Relaxed crystal structures

BeSO4 (I-4), relaxed in PBE:
{"group": "I-4", "cell": {"a": 4.607, "c": 6.976}, "sites": [["S", "2a", 0, 0, 0], ["Be", "2c", 0, 0.5, 0.25], ["O", "8g", 0.1278, 0.2342, 0.12]]}

CaSO4 (P6222), relaxed in PBE:
{"group": "P6_222", "cell": {"a": 7.063, "c": 6.36}, "sites": [["Ca", "3c", 0.5, 0, 0], ["S", "3d", 0.5, 0, 0.5], ["O", "12k", 0.447, 0.136, 0.3584]]}

Be2(SO4)F2 (C2), relaxed in PBE:
{"group": "C2", "cell": {"a": 8.141, "b": 4.796, "c": 5.226, "beta": 90.46}, "sites": [["S", "2a", 0, 0.46, 0], ["Be", "4c", 0.2672, 0.2469, 0.3295], ["O", "4c", 0.1349, 0.2779, 0.0938], ["O", "4c", 0.4423, 0.1387, 0.2136], ["F", "4c", 0.2976, 0.5286, 0.4713]]}

BSO4F (Cc), relaxed in PBE:
{"group": "Cc", "cell": {"a": 5.512, "b": 7.804, "c": 8.507, "beta": 109.31}, "sites": [["S", "4a", 0.922, 0.1922, 0.15], ["B", "4a", 0.7712, 0.0583, 0.8362], ["O", "4a", 0.9648, 0.1231, -0.0064], ["O", "4a", 0.1733, 0.2885, 0.2235], ["O", "4a", 0.9477, 0.9618, 0.7646], ["O", "4a", 0.6904, 0.2873, 0.1205], ["F", "4a", 0.5799, 0.9648, 0.8596]]}

B2SO6 (I-42d), relaxed in PBE:
{"group": "I-42d", "cell": {"a": 4.329, "c": 19.887}, "sites": [["S", "4a", 0, 0, 0], ["B", "8c", 0, 0, 0.3418], ["O", "16e", 0.2493, 0.145, 0.0412], ["O", "8d", 0.632, 0.25, 0.125]]}

KLiSO4 (P63), relaxed in PBE:
{"group": "P6_3", "cell": {"a": 5.213, "c": 8.824}, "sites": [["K", "2a", 0, 0, 0], ["Li", "2b", "1/3", "2/3", 0.8135], ["S", "2b", "1/3", "2/3", 0.2027], ["O", "2b", "1/3", "2/3", 0.0332], ["O", "6c", 0.5999, 0.6573, 0.2577]]}

BeSO4 (P3121), relaxed in PBE:
{"group": "P3_121", "cell": {"a": 4.721, "c": 10.434}, "sites": [["Be", "3a", 0.4689, 0, "1/3"], ["S", "3b", 0.4697, 0, "5/6"], ["O", "6c", 0.4099, 0.2839, 0.3953], ["O", "6c", 0.413, 0.2603, 0.8849]]}

Be2(SO4)F2 (I-42d), relaxed in PBE:
{"group": "I-42d", "cell": {"a": 4.649, "c": 21.128}, "sites": [["S", "4a", 0, 0, 0], ["Be", "8c", 0, 0, 0.3321], ["O", "16e", 0.2335, 0.1244, 0.0396], ["F", "8d", 0.6094, 0.25, 0.125]]}
